Relaxed crystal structures

Ba3ZnIr2O9 (P63/mmc), relaxed in r2SCAN:
{"group": "P6_3/mmc", "cell": {"a": 5.764, "c": 14.219}, "sites": [["Ba", "2b", 0, 0, 0.25], ["Ba", "4f", "1/3", "2/3", 0.0837], ["Zn", "2a", 0, 0, 0], ["Ir", "4f", "1/3", "2/3", 0.6607], ["O", "6h", 0.51, 0.02, 0.25], ["O", "12k", 0.1729, 0.3458, 0.5835]]}

NdMnIrSi2 (I-4m2), relaxed in r2SCAN:
{"group": "I-4m2", "cell": {"a": 4.034, "c": 10.498}, "sites": [["Nd", "2a", 0, 0, 0], ["Mn", "2c", 0, 0.5, 0.25], ["Ir", "2d", 0, 0.5, 0.75], ["Si", "4e", 0, 0, 0.3814]]}

NdMnIrSi2 (P4/nmm), relaxed in r2SCAN:
{"group": "P4/nmm", "origin": 2, "cell": {"a": 4.187, "c": 10.244}, "sites": [["Nd", "2c", 0.25, 0.25, 0.76], ["Mn", "2b", 0.75, 0.25, 0.5], ["Ir", "2c", 0.25, 0.25, 0.1173], ["Si", "2a", 0.75, 0.25, 0], ["Si", "2c", 0.25, 0.25, 0.3548]]}

NaYIrO4 (Amm2), relaxed in r2SCAN:
{"group": "Amm2", "cell": {"a": 3.22, "b": 15.966, "c": 9.478}, "sites": [["Na", "2a", 0, 0, 0], ["Na", "4e", 0.5, 0.1502, 0.1314], ["Y", "2b", 0.5, 0, 0.6822], ["Y", "4e", 0.5, 0.1728, 0.4681], ["Ir", "2a", 0, 0, 0.312], ["Ir", "4d", 0, 0.162, 0.8156], ["O", "2b", 0.5, 0, 0.1814], ["O", "2b", 0.5, 0, 0.442], ["O", "4d", 0, 0.0975, 0.6257], ["O", "4d", 0, 0.1245, 0.3198], ["O", "4d", 0, 0.2275, 0.9944], ["O", "4e", 0.5, 0.0897, 0.8778], ["O", "4e", 0.5, 0.2269, 0.7528]]}

NaYIrO4 (Pnma), relaxed in r2SCAN:
{"group": "Pbnm", "cell": {"a": 5.502, "b": 9.469, "c": 6.397}, "sites": [["Na", "4c", 0.9283, 0.6743, 0.25], ["Y", "4c", 0.0714, 0.3143, 0.25], ["Ir", "4a", 0, 0, 0], ["O", "4c", 0.2169, 0.0442, 0.25], ["O", "4c", 0.7813, 0.9515, 0.25], ["O", "8d", 0.863, 0.1963, 0.0003]]}
